Relaxed structures from a DFT study of Cl on O's site in amorphous In-Ga-Zn oxide (In:Ga:Zn = 1:1:4)

They can include metastable forms and reference structures, such as a clean host or a free molecule. Learned potentials proposed many of the starting structures, and made any amorphous part.

A periodic cell (ClGa12In12O83Zn48, charge +1), relaxed in r2SCAN:
156
Lattice="12.4607 0 0 0 12.4607 0 0 0 12.4607" pbc="T T T"
O 2 2.344 0.002
Zn 3.82 3.142 0.016
Zn 11.295 8.256 0.001
O 11.301 11.3 0.002
Zn 2.31 0.471 0.128
O 7.558 7.802 0.087
O 2.511 9.953 0.126
Zn 9.436 10.415 0.137
Zn 5.856 12.042 0.08
Zn 1.211 5.611 0.374
Zn 7.668 5.866 0.44
O 7.863 11.608 0.404
In 2.407 7.987 0.468
O 11.54 1.446 0.594
Zn 6.904 2.828 0.556
O 3.202 4.904 0.672
O 4.131 0.099 0.776
Ga 4.502 6.106 1.102
O 0.554 7.423 1.158
In 0.172 3.009 1.257
O 8.465 1.914 1.441
O 5.463 9.929 1.372
O 5.243 2.92 1.479
Zn 3.695 10.802 1.454
Ga 11.837 12.351 1.451
O 10.549 3.956 1.56
O 10.115 9.213 1.593
O 1.19 11.944 1.563
Ga 10.546 5.853 1.727
O 6.115 5.71 1.753
Zn 8.424 8.299 1.793
O 8.82 6.36 2
Zn 8.073 0.18 2.178
O 3.544 7.319 2.182
Zn 4.668 1.2 2.289
O 0.985 4.642 2.3
Zn 2.81 3.916 2.413
Zn 5.081 8.522 2.714
O 3.034 2.034 2.893
O 6.198 0.23 3.102
In 9.333 2.992 3.059
Zn 0.498 7.683 3.102
O 11.302 11.993 3.134
Zn 5.75 3.891 3.226
Zn 7.327 6.158 3.222
O 7.099 8.648 3.173
O 3.119 10.436 3.221
Ga 1.354 10.992 3.208
Zn 6.712 10.641 3.29
O 11.306 6.441 3.395
O 0.217 9.586 3.387
O 0.174 2.387 3.504
O 7.66 4.146 3.549
In 10.575 10.059 3.487
O 8.617 11.223 3.457
O 3.993 4.76 3.661
Ga 3.454 6.474 4.146
Ga 1.805 1.696 4.162
In 12.389 4.663 4.159
Zn 11.548 0.942 4.397
O 1.634 6.732 4.363
O 4.908 7.541 4.383
O 9.581 1.47 4.544
O 1.427 12.363 4.55
O 10.404 4.048 4.668
Zn 5.846 1.172 4.817
Zn 3.955 10.976 4.836
O 8.099 6.689 4.923
Zn 10.104 7.056 4.964
O 5.608 3.039 5.146
O 5.845 10.279 5.053
Zn 8.667 12.287 5.083
Zn 8.548 4.809 5.226
In 6.596 8.273 5.305
O 10.539 8.938 5.282
Zn 3.801 3.776 5.537
O 2.272 2.594 5.693
O 4.389 0.235 5.788
O 3.438 5.697 6.111
O 0.454 4.828 6.207
O 2.678 10.467 6.223
O 7.137 0.528 6.281
O 11.949 1.323 6.271
Zn 1.582 6.413 6.325
In 10.186 2.595 6.363
Ga 1.446 11.84 6.371
Zn 5.862 11.536 6.553
O 8.467 3.676 6.724
O 9.409 11.46 6.698
O 10.046 6.346 6.845
Zn 12.125 9.105 6.752
Zn 9.374 9.552 6.84
O 12.387 10.977 6.773
In 6.486 3.389 7.121
O 6.396 5.524 7.11
O 7.732 8.503 7.07
O 4.899 8.006 7.214
In 0.869 2.736 7.264
Ga 4.728 6.191 7.322
Zn 3.795 1.219 7.371
Zn 8.082 6.445 7.421
Zn 11.521 5.294 7.544
O 1.263 7.988 7.473
O 4.391 3.12 7.617
In 3.221 9.148 7.612
Zn 11.083 12.205 7.562
O 1.899 0.612 7.728
Zn 8.322 0.326 7.772
O 11.418 3.438 7.965
O 9.829 1.372 8.147
O 5.178 10.525 8.067
O 10.73 8.965 8.194
Zn 6.3 8.858 8.347
Zn 10.225 7.212 8.732
O 5.101 0.804 9.022
O 1.849 3.487 9.01
O 3.988 5.744 8.973
Ga 3.602 3.933 9.098
O 7.031 3.159 9.186
O 11.888 6.307 9.3
Zn 0.882 0.154 9.365
O 8.581 6.389 9.415
Ga 10.625 2.474 9.456
Ga 5.523 11.581 9.495
O 11.551 11.726 9.486
O 2.944 8.834 9.649
Cl 7.852 11.446 9.609
In 0.945 7.722 9.652
Zn 10.98 9.952 9.877
O 12.298 1.752 10.03
Zn 8.211 4.498 10.035
Ga 5.81 2.165 10.104
O 6.534 8.477 10.127
O 10.087 3.988 10.406
Zn 3.756 6.964 10.388
O 4.397 3.235 10.629
Zn 8.328 7.896 10.684
Zn 1.12 3.023 10.763
Zn 3.117 10.432 10.771
Zn 11.34 5.36 10.948
O 1.835 11.907 10.914
O 9.698 1.551 11.013
O 0.01 9.044 10.982
O 9.727 9.164 11.143
O 5.048 10.853 11.091
Zn 11.276 0.408 11.172
O 1.952 6.731 11.216
Zn 8.282 0.587 11.634
O 6.465 1.324 11.627
O 0.186 4.271 11.928
O 7.883 4.193 12.037
In 5.897 8.958 12.006
Zn 0.669 10.609 11.955
O 4.47 7.388 12.133
Zn 9.698 3.141 12.297
O 10.703 6.43 12.447

A periodic cell (ClGa12In12O83Zn48, charge +1), relaxed in HSE06:
156
Lattice="12.4607 0 0 0 12.4607 0 0 0 12.4607" pbc="T T T"
O 1.997 2.338 0.009
Zn 3.809 3.151 0.011
O 10.741 6.426 0.008
O 11.306 11.315 0.002
Zn 2.313 0.464 0.135
O 7.549 7.799 0.073
O 2.506 9.936 0.127
Zn 9.443 10.433 0.137
Zn 5.851 12.028 0.067
Zn 1.195 5.618 0.39
Zn 7.664 5.867 0.445
O 7.868 11.626 0.399
In 2.43 7.979 0.469
O 11.545 1.454 0.61
Zn 6.899 2.827 0.555
O 3.193 4.905 0.685
O 4.132 0.078 0.783
Ga 4.503 6.094 1.095
O 0.596 7.416 1.17
In 0.172 3.014 1.252
O 5.456 9.894 1.331
O 8.463 1.933 1.452
O 5.237 2.919 1.477
Zn 3.702 10.773 1.456
Ga 11.841 12.358 1.452
O 10.546 3.957 1.581
O 10.111 9.226 1.593
O 1.184 11.94 1.561
O 6.116 5.717 1.742
Ga 10.551 5.85 1.742
Zn 8.426 8.296 1.774
O 8.827 6.365 1.996
Zn 8.063 0.189 2.168
O 3.583 7.329 2.168
Zn 4.656 1.196 2.279
O 0.969 4.624 2.323
Zn 2.801 3.919 2.426
Zn 5.155 8.481 2.686
O 3.035 2.038 2.915
O 6.197 0.24 3.11
In 9.319 2.996 3.067
Zn 0.522 7.685 3.108
O 11.311 11.991 3.132
Zn 5.737 3.878 3.234
Zn 7.337 6.135 3.219
O 7.135 8.694 3.172
O 3.103 10.461 3.223
Ga 1.343 10.999 3.208
Zn 6.732 10.67 3.33
O 11.323 6.422 3.405
O 0.209 9.593 3.378
O 0.172 2.383 3.512
In 10.582 10.064 3.476
O 8.635 11.243 3.458
O 7.649 4.141 3.55
O 3.991 4.761 3.661
Ga 3.496 6.482 4.147
Ga 1.8 1.696 4.171
In 12.349 4.617 4.154
O 5.016 7.457 4.348
Zn 11.542 0.946 4.397
O 1.71 6.829 4.373
O 9.584 1.481 4.544
O 1.419 12.366 4.558
O 10.383 4.038 4.673
Zn 5.85 1.168 4.845
Zn 3.939 10.964 4.844
O 8.116 6.686 4.914
Zn 10.113 7.06 4.97
O 5.827 10.255 5.05
Zn 8.683 12.293 5.088
O 5.606 3.038 5.162
Zn 8.534 4.803 5.233
In 6.638 8.277 5.276
O 10.534 8.948 5.266
Zn 3.795 3.774 5.537
O 2.253 2.602 5.698
O 4.386 0.226 5.795
O 3.452 5.693 6.108
O 0.444 4.847 6.17
O 2.678 10.471 6.249
O 7.141 0.489 6.274
O 11.936 1.331 6.277
Zn 1.593 6.418 6.291
In 10.176 2.595 6.368
Ga 1.448 11.842 6.375
Zn 5.849 11.517 6.546
O 8.445 3.648 6.71
O 9.419 11.464 6.706
Zn 12.126 9.115 6.762
Zn 9.381 9.554 6.835
O 12.398 10.981 6.784
O 10.044 6.34 6.851
In 6.473 3.42 7.132
O 6.397 5.54 7.121
O 7.721 8.511 7.053
O 4.858 8.006 7.224
In 0.862 2.726 7.264
Ga 4.725 6.194 7.322
Zn 3.797 1.208 7.382
Zn 8.081 6.467 7.435
Zn 11.534 5.292 7.536
O 1.254 7.978 7.486
O 4.393 3.112 7.624
In 3.188 9.133 7.617
Zn 11.085 12.211 7.561
O 1.891 0.614 7.729
Zn 8.326 0.326 7.768
O 11.423 3.435 7.953
O 9.818 1.39 8.149
O 5.173 10.53 8.072
O 10.724 8.965 8.193
Zn 6.274 8.86 8.326
Zn 10.242 7.203 8.724
O 5.101 0.799 9.028
O 1.846 3.476 9.001
O 3.989 5.73 8.969
Ga 3.595 3.927 9.09
O 7.009 3.175 9.187
O 11.896 6.305 9.303
Zn 0.882 0.152 9.374
O 8.587 6.402 9.42
Ga 10.626 2.476 9.456
Ga 5.523 11.578 9.493
O 11.549 11.733 9.485
O 2.922 8.836 9.644
Cl 7.844 11.458 9.612
In 0.937 7.722 9.662
Zn 10.982 9.956 9.873
O 12.294 1.756 10.029
Zn 8.21 4.502 10.043
Ga 5.797 2.17 10.097
O 6.545 8.518 10.113
O 10.087 3.984 10.403
Zn 3.73 6.95 10.377
O 4.383 3.232 10.621
Zn 8.321 7.917 10.676
Zn 1.117 3.02 10.765
Zn 3.115 10.425 10.779
O 1.831 11.9 10.92
O 9.698 1.551 11.018
Zn 11.341 5.352 10.953
O 0.004 9.044 10.977
O 9.728 9.174 11.146
O 5.044 10.849 11.08
Zn 11.275 0.416 11.173
O 1.944 6.743 11.218
Zn 8.26 0.597 11.606
O 6.451 1.33 11.619
O 0.192 4.27 11.936
O 7.883 4.194 12.038
In 5.884 8.934 11.984
Zn 0.669 10.603 11.96
O 4.475 7.362 12.112
Zn 9.688 3.134 12.307
Zn 11.273 8.264 12.447

A periodic cell (ClGa12In12O83Zn48, charge -1), relaxed in r2SCAN:
156
Lattice="12.4607 0 0 0 12.4607 0 0 0 12.4607" pbc="T T T"
O 2.011 2.364 0.013
Zn 3.845 3.125 0.003
O 2.534 9.949 0
O 11.308 11.276 0.013
Zn 2.305 0.484 0.145
Zn 9.43 10.431 0.125
Zn 1.178 5.595 0.417
Zn 7.638 5.899 0.37
In 2.41 7.988 0.397
O 7.883 11.63 0.394
Zn 6.917 2.808 0.539
O 11.597 1.412 0.58
O 4.168 0.112 0.704
O 3.23 4.868 0.69
Ga 4.503 6.11 1.08
O 0.564 7.467 1.162
O 5.417 9.852 1.212
In 0.177 2.998 1.263
Zn 3.715 10.794 1.342
Ga 11.881 12.321 1.449
O 8.472 1.952 1.473
O 5.268 2.898 1.492
O 10.544 3.96 1.574
O 10.084 9.204 1.593
O 1.231 11.936 1.601
O 6.121 5.719 1.719
Ga 10.531 5.859 1.722
Zn 8.349 8.33 1.714
O 8.803 6.393 1.931
Zn 8.065 0.185 2.128
O 3.537 7.323 2.147
Zn 4.689 1.153 2.265
O 1.003 4.638 2.307
Zn 2.846 3.913 2.423
Zn 5.078 8.559 2.635
O 3.054 2.02 2.884
O 6.194 0.218 3.142
In 9.32 3.016 3.087
Zn 0.517 7.713 3.091
O 7.079 8.741 3.126
O 11.279 12.017 3.118
Zn 7.346 6.106 3.17
O 3.221 10.495 3.169
Ga 1.442 10.988 3.235
Zn 5.745 3.83 3.261
Zn 6.737 10.698 3.332
O 11.305 6.45 3.382
O 0.243 9.62 3.384
O 0.15 2.383 3.47
In 10.58 10.079 3.462
O 8.642 11.255 3.451
O 7.647 4.16 3.601
O 4.013 4.781 3.684
Ga 1.791 1.713 4.132
Ga 3.471 6.506 4.139
In 12.393 4.668 4.16
O 1.644 6.747 4.338
Zn 11.534 0.944 4.395
O 4.889 7.629 4.354
O 9.57 1.494 4.546
O 1.435 12.387 4.549
O 10.398 4.075 4.684
O 8.115 6.737 4.829
Zn 5.806 1.081 4.922
Zn 10.114 7.088 4.945
Zn 4.03 10.854 4.883
O 5.566 2.981 5.14
O 5.929 10.291 5.113
Zn 8.666 12.306 5.084
In 6.625 8.273 5.249
Zn 8.58 4.891 5.274
O 10.548 8.963 5.265
O 2.179 2.727 5.603
Zn 3.782 3.81 5.574
O 4.44 0.077 5.939
O 2.566 10.306 6.019
O 3.453 5.784 6.12
O 0.424 4.891 6.201
O 7.179 0.486 6.289
O 11.894 1.344 6.256
Zn 1.574 6.46 6.302
In 10.13 2.59 6.377
Ga 1.524 11.802 6.356
O 8.425 3.707 6.722
Zn 12.101 9.141 6.747
Zn 5.984 11.401 6.729
O 9.464 11.466 6.672
O 9.986 6.354 6.82
Zn 9.358 9.568 6.825
O 12.441 11.001 6.825
O 6.351 5.616 7.035
O 7.716 8.517 7.045
In 6.438 3.454 7.099
In 0.852 2.73 7.253
O 4.819 8.192 7.301
Ga 4.714 6.36 7.35
Zn 3.826 1.097 7.502
Zn 11.471 5.296 7.509
Zn 8.008 6.521 7.497
O 1.147 7.984 7.463
O 1.849 0.705 7.643
O 4.354 3.082 7.571
Zn 11.108 12.234 7.562
In 3.017 9.218 7.696
Zn 8.317 0.228 7.828
O 11.397 3.444 7.947
O 9.788 1.384 8.154
O 10.689 8.974 8.189
Zn 6.301 9.252 8.241
Zn 10.214 7.215 8.718
O 3.38 11.033 8.736
O 5.181 0.758 8.976
O 1.84 3.515 9.001
O 4.051 5.689 8.961
Ga 3.612 3.898 9.067
Ga 5.196 11.357 9.085
O 6.971 3.217 9.163
Zn 0.945 0.133 9.323
O 11.84 6.268 9.293
O 8.582 6.381 9.418
Ga 10.623 2.464 9.457
O 11.585 11.725 9.48
In 0.901 7.64 9.686
O 2.832 8.563 9.703
Cl 8.157 11.401 9.697
O 6.526 8.453 9.933
Zn 10.956 9.969 9.871
O 12.315 1.763 9.978
Zn 8.196 4.486 10.029
Ga 5.822 2.105 10.06
O 10.064 3.981 10.39
Zn 3.674 6.864 10.374
O 4.38 3.155 10.597
Zn 8.293 7.959 10.61
Zn 3.046 10.494 10.596
Zn 1.124 3.016 10.762
O 5.116 10.843 10.918
O 9.746 1.556 11.047
Zn 11.323 5.326 10.954
O 12.438 9.014 10.969
O 1.696 11.986 11
Zn 11.344 0.408 11.164
O 9.736 9.134 11.16
O 1.881 6.603 11.274
Zn 8.301 0.499 11.474
O 6.529 1.354 11.598
In 5.824 8.961 11.806
O 0.16 4.24 11.941
Zn 0.66 10.578 11.912
O 7.88 4.2 12.03
O 4.459 7.334 12.078
Zn 9.679 3.114 12.315
Zn 5.838 12.04 12.301
O 10.741 6.419 12.449
O 7.496 7.819 12.459
Zn 11.27 8.264 12.459

A periodic cell (ClGa12In12O83Zn48, charge -1), relaxed in HSE06:
156
Lattice="12.4607 0 0 0 12.4607 0 0 0 12.4607" pbc="T T T"
O 2.008 2.359 0.021
O 10.773 6.415 0.005
O 2.528 9.935 0.009
O 11.311 11.291 0.013
Zn 2.304 0.476 0.15
Zn 9.435 10.447 0.12
Zn 1.168 5.603 0.425
Zn 7.633 5.9 0.379
In 2.43 7.98 0.395
O 7.884 11.646 0.384
Zn 6.912 2.809 0.535
O 11.599 1.424 0.596
O 4.166 0.094 0.709
O 3.223 4.869 0.701
Ga 4.5 6.102 1.075
O 0.602 7.457 1.17
O 5.412 9.823 1.192
In 0.178 3.002 1.262
Zn 3.723 10.771 1.35
O 8.47 1.965 1.477
O 5.263 2.9 1.489
Ga 11.879 12.33 1.45
O 10.542 3.96 1.592
O 10.082 9.22 1.591
O 1.221 11.938 1.599
O 6.119 5.733 1.712
Ga 10.538 5.855 1.732
Zn 8.358 8.327 1.704
O 8.812 6.395 1.929
Zn 8.051 0.192 2.117
O 3.564 7.33 2.136
Zn 4.677 1.153 2.254
O 0.987 4.623 2.326
Zn 2.837 3.919 2.435
Zn 5.136 8.517 2.613
O 3.056 2.028 2.908
O 6.193 0.233 3.144
In 9.309 3.017 3.088
Zn 0.538 7.718 3.091
O 7.108 8.766 3.126
O 11.283 12.015 3.117
Zn 7.357 6.091 3.166
O 3.205 10.519 3.173
Ga 1.431 10.998 3.232
Zn 5.732 3.82 3.27
O 11.316 6.436 3.387
O 0.237 9.629 3.373
Zn 6.754 10.719 3.367
O 8.654 11.271 3.449
O 0.154 2.383 3.478
In 10.587 10.084 3.452
O 7.639 4.153 3.592
O 4.011 4.782 3.686
Ga 1.79 1.715 4.145
Ga 3.503 6.511 4.144
In 12.357 4.635 4.153
O 1.704 6.824 4.343
O 4.969 7.568 4.333
Zn 11.53 0.952 4.391
O 9.574 1.506 4.545
O 1.429 12.391 4.554
O 10.382 4.065 4.682
O 8.127 6.728 4.826
Zn 5.813 1.087 4.936
Zn 4.014 10.853 4.886
Zn 10.121 7.09 4.951
O 5.913 10.273 5.111
Zn 8.682 12.314 5.085
O 5.566 2.988 5.157
In 6.662 8.28 5.224
O 10.542 8.97 5.247
Zn 8.566 4.877 5.27
O 2.168 2.724 5.62
Zn 3.775 3.81 5.579
O 4.435 0.081 5.932
O 2.566 10.311 6.042
O 3.464 5.782 6.12
O 0.417 4.916 6.16
O 7.183 0.467 6.281
O 11.883 1.35 6.26
Zn 1.583 6.473 6.276
In 10.125 2.592 6.38
Ga 1.52 11.801 6.356
O 8.409 3.684 6.707
Zn 5.972 11.403 6.716
O 9.465 11.469 6.676
O 9.99 6.346 6.825
Zn 12.109 9.147 6.76
Zn 9.367 9.568 6.818
O 12.443 11.004 6.828
O 7.711 8.521 7.025
In 6.429 3.477 7.109
O 6.351 5.622 7.055
In 0.848 2.707 7.259
O 4.786 8.185 7.321
Ga 4.71 6.358 7.354
Zn 3.825 1.093 7.502
Zn 11.493 5.292 7.501
Zn 8.011 6.534 7.501
O 1.151 7.982 7.476
O 1.842 0.698 7.644
O 4.36 3.081 7.579
Zn 11.105 12.235 7.558
In 3.008 9.222 7.71
Zn 8.321 0.231 7.824
O 11.407 3.44 7.935
O 9.78 1.401 8.153
O 10.686 8.972 8.185
Zn 6.287 9.221 8.236
Zn 10.233 7.204 8.706
O 3.376 11.026 8.745
O 5.175 0.756 8.98
O 1.84 3.497 8.994
O 4.042 5.682 8.957
Ga 3.604 3.896 9.062
Ga 5.186 11.358 9.09
O 6.958 3.225 9.162
Zn 0.943 0.12 9.33
O 11.854 6.268 9.296
O 8.592 6.391 9.418
Ga 10.625 2.463 9.455
O 11.579 11.73 9.476
In 0.899 7.643 9.698
O 2.815 8.563 9.706
Cl 8.133 11.401 9.69
O 6.52 8.454 9.94
Zn 10.953 9.97 9.865
O 12.311 1.762 9.976
Zn 8.197 4.489 10.033
Ga 5.809 2.113 10.05
O 10.066 3.976 10.385
Zn 3.663 6.865 10.365
O 4.371 3.159 10.591
Zn 8.286 7.963 10.61
Zn 3.047 10.489 10.606
Zn 1.119 3.011 10.764
O 5.116 10.829 10.916
O 9.746 1.554 11.047
Zn 11.325 5.319 10.956
O 12.431 9.014 10.966
O 1.692 11.976 11.007
Zn 11.342 0.413 11.163
O 9.73 9.142 11.158
O 1.88 6.613 11.277
Zn 8.283 0.509 11.449
O 6.516 1.362 11.586
In 5.818 8.944 11.801
O 0.166 4.238 11.949
Zn 0.66 10.571 11.924
O 7.881 4.204 12.03
O 4.463 7.317 12.067
Zn 9.671 3.106 12.322
Zn 5.83 12.04 12.285
Zn 11.246 8.268 12.442
Zn 3.834 3.134 12.458
O 7.494 7.82 12.456
